Relaxed crystal structures

Ga2C (P21/m), relaxed in r2SCAN:
{"group": "P2_1/m", "cell": {"a": 4.857, "b": 4.261, "c": 39.949, "beta": 90.07}, "sites": [["Ga", "2e", 0.0253, 0.25, 0.133], ["Ga", "2e", 0.0587, 0.25, 0.2031], ["Ga", "2e", 0.097, 0.25, 0.2694], ["Ga", "2e", 0.1659, 0.25, 0.0017], ["Ga", "2e", 0.2007, 0.25, 0.9325], ["Ga", "2e", 0.3294, 0.25, 0.8038], ["Ga", "2e", 0.2751, 0.25, 0.3456], ["Ga", "2e", 0.4052, 0.25, 0.6593], ["Ga", "2e", 0.4361, 0.25, 0.7271], ["Ga", "2e", 0.5735, 0.25, 0.101], ["Ga", "2e", 0.5824, 0.25, 0.2363], ["Ga", "2e", 0.6224, 0.25, 0.0331], ["Ga", "2e", 0.7475, 0.25, 0.9002], ["Ga", "2e", 0.7995, 0.25, 0.832], ["Ga", "2e", 0.7962, 0.25, 0.3703], ["Ga", "2e", 0.9276, 0.25, 0.692], ["C", "4f", 0.0022, 0.0837, 0.5446], ["C", "4f", 0.2477, 0.0837, 0.4554], ["C", "4f", 0.2523, 0.5836, 0.5446], ["C", "4f", 0.4976, 0.5837, 0.4554]]}

Ga2C (C2), relaxed in r2SCAN:
{"group": "C2", "cell": {"a": 4.298, "b": 7.466, "c": 71.158, "beta": 89.72}, "sites": [["Ga", "4c", 0.249, 0.1569, 0.0108], ["Ga", "4c", 0.248, 0.8451, 0.0218], ["Ga", "4c", 0.7465, 0.8454, 0.0433], ["Ga", "4c", 0.7454, 0.1572, 0.0543], ["Ga", "4c", 0.2436, 0.157, 0.0758], ["Ga", "4c", 0.2431, 0.8452, 0.0868], ["Ga", "4c", 0.7414, 0.8453, 0.1084], ["Ga", "4c", 0.7404, 0.1571, 0.1194], ["Ga", "4c", 0.2389, 0.1575, 0.1409], ["Ga", "4c", 0.2382, 0.8455, 0.1519], ["Ga", "4c", 0.7362, 0.8452, 0.1735], ["Ga", "4c", 0.7356, 0.1571, 0.1844], ["Ga", "4c", 0.2341, 0.1572, 0.206], ["Ga", "4c", 0.2331, 0.8454, 0.217], ["Ga", "4c", 0.7321, 0.8446, 0.2386], ["Ga", "4c", 0.7317, 0.1568, 0.2496], ["Ga", "4c", 0.2288, 0.1553, 0.2712], ["Ga", "4c", 0.229, 0.8436, 0.2824], ["Ga", "4c", 0.7315, 0.8472, 0.3039], ["Ga", "4c", 0.7292, 0.158, 0.315], ["Ga", "4c", 0.2192, 0.1736, 0.3377], ["Ga", "4c", 0.2199, 0.8585, 0.3468], ["Ga", "4c", 0.8207, 0.7973, 0.3742], ["Ga", "4c", 0.8363, 0.1262, 0.3757], ["C", "4c", 0.0019, 0.0021, 0.4752], ["C", "4c", 0.0019, 0.3355, 0.4752], ["C", "4c", 0.0019, 0.6688, 0.4752], ["C", "4c", 0.6685, 0.0021, 0.4752], ["C", "4c", 0.6685, 0.3355, 0.4752], ["C", "4c", 0.6685, 0.6688, 0.4752], ["C", "4c", 0.0084, 0.0024, 0.4255], ["C", "4c", 0.0083, 0.3359, 0.4255], ["C", "4c", 0.0082, 0.6691, 0.4255], ["C", "4c", 0.3418, 0.0025, 0.4255], ["C", "4c", 0.3417, 0.3358, 0.4255], ["C", "4c", 0.3418, 0.6692, 0.4255]]}

Ga2C (R-3m), relaxed in r2SCAN:
{"group": "R-3m", "cell": {"a": 3.228, "c": 13.727}, "sites": [["Ga", "6c", 0, 0, 0.4097], ["C", "3a", 0, 0, 0]]}

Ga2C (I-4m2), relaxed in r2SCAN:
{"group": "I-4m2", "cell": {"a": 3.396, "c": 8.966}, "sites": [["Ga", "4f", 0, 0.5, 0.112], ["C", "2a", 0, 0, 0]]}

Ga2C (P-1), relaxed in r2SCAN:
{"group": "P-1", "cell": {"a": 4.299, "b": 4.299, "c": 71.996, "alpha": 91.43, "beta": 90.12, "gamma": 120.15}, "sites": [["Ga", "2i", 0.8458, 0.1591, 0.0055], ["Ga", "2i", 0.3526, 0.6717, 0.0267], ["Ga", "2i", 0.6681, 0.3662, 0.0377], ["Ga", "2i", 0.1756, 0.8781, 0.059], ["Ga", "2i", 0.8672, 0.1965, 0.0699], ["Ga", "2i", 0.3738, 0.7092, 0.0912], ["Ga", "2i", 0.6894, 0.4036, 0.1022], ["Ga", "2i", 0.1964, 0.916, 0.1235], ["Ga", "2i", 0.8881, 0.2343, 0.1344], ["Ga", "2i", 0.3953, 0.7465, 0.1557], ["Ga", "2i", 0.7108, 0.4409, 0.1666], ["Ga", "2i", 0.2182, 0.9531, 0.188], ["Ga", "2i", 0.9095, 0.2716, 0.1989], ["Ga", "2i", 0.4151, 0.7856, 0.2204], ["Ga", "2i", 0.7309, 0.4797, 0.2312], ["Ga", "2i", 0.2381, 0.9921, 0.2528], ["Ga", "2i", 0.9294, 0.3107, 0.2636], ["Ga", "2i", 0.4354, 0.8246, 0.2854], ["Ga", "2i", 0.7511, 0.5185, 0.296], ["Ga", "2i", 0.2613, 1.0287, 0.3183], ["Ga", "2i", 0.9483, 0.3511, 0.3286], ["Ga", "2i", 0.4576, 0.8626, 0.3514], ["Ga", "2i", 0.7925, 0.5401, 0.365], ["Ga", "2i", 0.1386, 1.2057, 0.378], ["C", "2i", -0.1769, -0.0168, 0.4754], ["C", "2i", 0.4898, 0.3165, 0.4754], ["C", "2i", 0.1564, 0.6498, 0.4754], ["C", "2i", 0.8232, 0.6499, 0.4755], ["C", "2i", 0.4899, -0.0167, 0.4755], ["C", "2i", 0.1565, 0.3166, 0.4755], ["C", "2i", 0.1377, -0.0508, 0.4263], ["C", "2i", 0.8044, 0.2826, 0.4263], ["C", "2i", 0.471, 0.616, 0.4263], ["C", "2i", 0.4712, 0.2827, 0.4263], ["C", "2i", 0.1378, 0.616, 0.4263], ["C", "2i", 0.8045, -0.0506, 0.4263]]}

Ga2C (P-1), relaxed in r2SCAN:
{"group": "P-1", "cell": {"a": 4.407, "b": 4.402, "c": 62.214, "alpha": 90.32, "beta": 89.84, "gamma": 119.93}, "sites": [["Ga", "2i", 0.8445, 0.156, 0.0061], ["Ga", "2i", 0.3446, 0.6582, 0.0305], ["Ga", "2i", 0.6558, 0.3481, 0.0427], ["Ga", "2i", 0.156, 0.8494, 0.067], ["Ga", "2i", 0.8449, 0.1612, 0.0792], ["Ga", "2i", 0.3447, 0.6637, 0.1036], ["Ga", "2i", 0.6561, 0.354, 0.1158], ["Ga", "2i", 0.1567, 0.8558, 0.1401], ["Ga", "2i", 0.845, 0.1674, 0.1523], ["Ga", "2i", 0.3447, 0.6687, 0.1767], ["Ga", "2i", 0.6571, 0.3596, 0.1889], ["Ga", "2i", 0.1569, 0.8634, 0.2133], ["Ga", "2i", 0.8441, 0.1735, 0.2254], ["Ga", "2i", 0.3454, 0.6727, 0.2498], ["Ga", "2i", 0.6588, 0.3667, 0.262], ["Ga", "2i", 0.1634, 0.8655, 0.2866], ["Ga", "2i", 0.8514, 0.1752, 0.2986], ["Ga", "2i", 0.3352, 0.6994, 0.3243], ["Ga", "2i", 0.6553, 0.3876, 0.3351], ["Ga", "2i", 0.1681, 0.8276, 0.3647], ["Ga", "2i", 0.8321, 0.1445, 0.3729], ["Ga", "2i", 0.1711, 0.1611, 0.4135], ["Ga", "2i", 0.8341, 0.4959, 0.4128], ["Ga", "2i", 0.4974, 0.8226, 0.4129], ["C", "2i", 0.1667, 0.1625, 0.4468], ["C", "2i", 0.8333, 0.4953, 0.4467], ["C", "2i", 0.5008, 0.8296, 0.4467], ["C", "2i", 0.8334, 0.8298, 0.4542], ["C", "2i", 0.5003, 0.163, 0.4542], ["C", "2i", 0.1668, 0.4964, 0.4542], ["C", "2i", 0.8333, 0.8315, 0.4794], ["C", "2i", 0.5002, 0.1651, 0.4794], ["C", "2i", 0.1666, 0.4986, 0.4795], ["C", "2i", 0.5, 0.499, 0.4875], ["C", "2i", 0.1666, 0.8323, 0.4875], ["C", "2i", 0.8334, 0.1657, 0.4875]]}

Ga2C (P2/m), relaxed in r2SCAN:
{"group": "P2/m", "cell": {"a": 4.322, "b": 4.851, "c": 56.417, "beta": 91.69}, "sites": [["Ga", "2m", 0.0984, 0, 0.0209], ["Ga", "2n", 0.4176, 0.5, 0.0209], ["Ga", "2m", 0.6082, 0, 0.046], ["Ga", "2n", 0.9273, 0.5, 0.046], ["Ga", "2n", 0.1232, 0.5, 0.0879], ["Ga", "2m", 0.4426, 0, 0.0879], ["Ga", "2n", 0.6331, 0.5, 0.1129], ["Ga", "2m", 0.9518, 0, 0.1127], ["Ga", "2m", 0.1498, 0, 0.1545], ["Ga", "2n", 0.4663, 0.5, 0.1548], ["Ga", "2m", 0.6601, 0, 0.1792], ["Ga", "2n", 0.9768, 0.5, 0.1795], ["Ga", "2n", 0.1707, 0.5, 0.2216], ["Ga", "2m", 0.473, 0, 0.2206], ["Ga", "2n", 0.6789, 0.5, 0.2458], ["Ga", "2m", 0.9804, 0, 0.2445], ["Ga", "2m", 0.2272, 0, 0.2854], ["Ga", "2n", 0.5237, 0.5, 0.288], ["Ga", "2m", 0.73, 0, 0.3112], ["Ga", "2n", 1.035, 0.5, 0.3116], ["Ga", "2n", 0.101, 0.5, 0.3571], ["Ga", "2m", 0.2723, 0, 0.3401], ["Ga", "2n", 0.5987, 0.5, 0.3784], ["Ga", "2m", 0.7828, 0, 0.3667], ["C", "2m", 0.3339, 0, 0.5], ["C", "2n", 0.3339, 0.5, 0.5], ["C", "4o", 0.1661, 0.25, 0.5], ["C", "2m", -0.0349, 0, 0.4375], ["C", "2m", 0.6329, 0, 0.4375], ["C", "2n", -0.0346, 0.5, 0.4374], ["C", "2n", 0.6329, 0.5, 0.4374], ["C", "4o", 0.465, 0.2498, 0.4375], ["C", "4o", 0.133, 0.2499, 0.4375]]}

Ga2C (C2), relaxed in r2SCAN:
{"group": "C2", "cell": {"a": 4.264, "b": 7.412, "c": 74.538, "beta": 90.27}, "sites": [["Ga", "4c", 0.3233, 0.1747, 0.0138], ["Ga", "4c", 0.343, 0.8409, 0.0222], ["Ga", "4c", 0.6418, 0.0795, 0.045], ["Ga", "4c", 0.6175, 0.4218, 0.056], ["Ga", "4c", 0.4234, 0.1667, 0.0788], ["Ga", "4c", 0.4419, 0.8401, 0.0889], ["Ga", "4c", -0.0391, 0.8632, 0.1113], ["Ga", "4c", -0.0363, 0.179, 0.1225], ["Ga", "4c", 0.4517, 0.2023, 0.1449], ["Ga", "4c", 0.4361, -0.1246, 0.1551], ["Ga", "4c", 0.6629, 0.9583, 0.1891], ["Ga", "4c", 1.1342, 0.1171, 0.1774], ["Ga", "4c", 0.3749, 0.1855, 0.2113], ["Ga", "4c", 0.3764, 0.8413, 0.2216], ["Ga", "4c", 0.6483, 0.0739, 0.2441], ["Ga", "4c", 0.6259, 0.416, 0.2551], ["Ga", "4c", 0.421, 0.1683, 0.2779], ["Ga", "4c", 0.4396, 0.8425, 0.2882], ["Ga", "4c", -0.0501, 0.8824, 0.3106], ["Ga", "4c", -0.0469, 0.1955, 0.3217], ["Ga", "4c", 0.4596, 0.2178, 0.3443], ["Ga", "4c", 0.4561, -0.1005, 0.3523], ["Ga", "4c", 0.8354, 0.8409, 0.3797], ["Ga", "4c", 0.8209, 0.171, 0.3804], ["C", "4c", -0.0036, 0.0358, 0.4763], ["C", "4c", -0.0036, 0.3692, 0.4763], ["C", "4c", -0.0036, 0.7025, 0.4763], ["C", "4c", 0.6629, 0.0358, 0.4763], ["C", "4c", 0.6629, 0.3692, 0.4763], ["C", "4c", 0.6629, 0.7025, 0.4763], ["C", "4c", 0.155, -0.1299, 0.429], ["C", "4c", 0.1551, 0.2033, 0.429], ["C", "4c", 0.1549, 0.5367, 0.429], ["C", "4c", 0.3215, 0.0367, 0.429], ["C", "4c", 0.3215, 0.37, 0.429], ["C", "4c", 0.3215, 0.7034, 0.429]]}

Ga2C (C2), relaxed in r2SCAN+rVV10:
{"group": "C2", "cell": {"a": 4.294, "b": 7.455, "c": 69.668, "beta": 89.75}, "sites": [["Ga", "4c", 0.2491, 0.1591, 0.0109], ["Ga", "4c", 0.2482, 0.8475, 0.0221], ["Ga", "4c", 0.7468, 0.8479, 0.0439], ["Ga", "4c", 0.7458, 0.1595, 0.055], ["Ga", "4c", 0.2442, 0.1592, 0.0769], ["Ga", "4c", 0.2437, 0.8476, 0.088], ["Ga", "4c", 0.7422, 0.8477, 0.1098], ["Ga", "4c", 0.7413, 0.1593, 0.121], ["Ga", "4c", 0.2401, 0.1596, 0.1428], ["Ga", "4c", 0.2392, 0.848, 0.154], ["Ga", "4c", 0.7372, 0.8478, 0.1758], ["Ga", "4c", 0.7369, 0.1594, 0.1869], ["Ga", "4c", 0.2357, 0.1592, 0.2087], ["Ga", "4c", 0.2343, 0.8477, 0.2199], ["Ga", "4c", 0.7332, 0.8473, 0.2418], ["Ga", "4c", 0.7334, 0.1591, 0.2529], ["Ga", "4c", 0.2307, 0.1569, 0.2747], ["Ga", "4c", 0.2299, 0.8457, 0.286], ["Ga", "4c", 0.7319, 0.8493, 0.3077], ["Ga", "4c", 0.7303, 0.1595, 0.319], ["Ga", "4c", 0.2217, 0.1746, 0.3417], ["Ga", "4c", 0.2226, 0.8611, 0.3514], ["Ga", "4c", 0.8029, 0.7979, 0.3783], ["Ga", "4c", 0.8187, 0.1253, 0.3805], ["C", "4c", 0.0012, -0.0012, 0.476], ["C", "4c", 0.0012, 0.3322, 0.476], ["C", "4c", 0.0012, 0.6655, 0.476], ["C", "4c", 0.6678, -0.0012, 0.476], ["C", "4c", 0.6678, 0.3322, 0.476], ["C", "4c", 0.6678, 0.6655, 0.476], ["C", "4c", 0.0057, -0.0009, 0.4279], ["C", "4c", 0.0056, 0.3327, 0.428], ["C", "4c", 0.0053, 0.6659, 0.428], ["C", "4c", 0.339, -0.0008, 0.4279], ["C", "4c", 0.3389, 0.3326, 0.428], ["C", "4c", 0.339, 0.6659, 0.4279]]}

Ga2C (P-1), relaxed in r2SCAN:
{"group": "P-1", "cell": {"a": 4.294, "b": 4.83, "c": 39.362, "alpha": 83.09, "beta": 88.21, "gamma": 90.02}, "sites": [["Ga", "2i", 0.0237, 0.1486, 0.4367], ["Ga", "2i", -0.081, 0.7732, 0.825], ["Ga", "2i", -0.0384, 0.6565, 0.7563], ["Ga", "2i", 0.0005, -0.0425, 0.6299], ["Ga", "2i", 0.2503, 0.7605, 0.3219], ["Ga", "2i", 0.2965, 0.7109, 0.1965], ["Ga", "2i", 0.2334, 0.5707, 0.515], ["Ga", "2i", 0.2788, 0.5258, 0.3884], ["Ga", "2i", 0.2175, 0.3788, 0.7081], ["Ga", "2i", 0.2545, 0.3343, 0.5816], ["Ga", "2i", 0.2316, 0.1268, 0.7753], ["Ga", "2i", 0.5218, 0.9966, 0.1333], ["Ga", "2i", 0.504, 0.1388, 0.2736], ["Ga", "2i", 0.4899, 0.9476, 0.4667], ["Ga", "2i", 0.5331, 0.2439, 0.34], ["Ga", "2i", 0.3842, 0.5211, 0.8518], ["C", "2i", 0.0946, 0.1667, 0.9548], ["C", "2i", 0.0945, 0.6665, 0.9548], ["C", "2i", 0.2374, 0.3335, 0.0452], ["C", "2i", 0.2374, 0.8332, 0.0452], ["C", "2i", 0.2625, 0.4167, 0.9548], ["C", "2i", 0.2624, 0.9166, 0.9548], ["C", "2i", 0.4054, 0.0834, 0.0452], ["C", "2i", 0.4054, 0.5833, 0.0452]]}
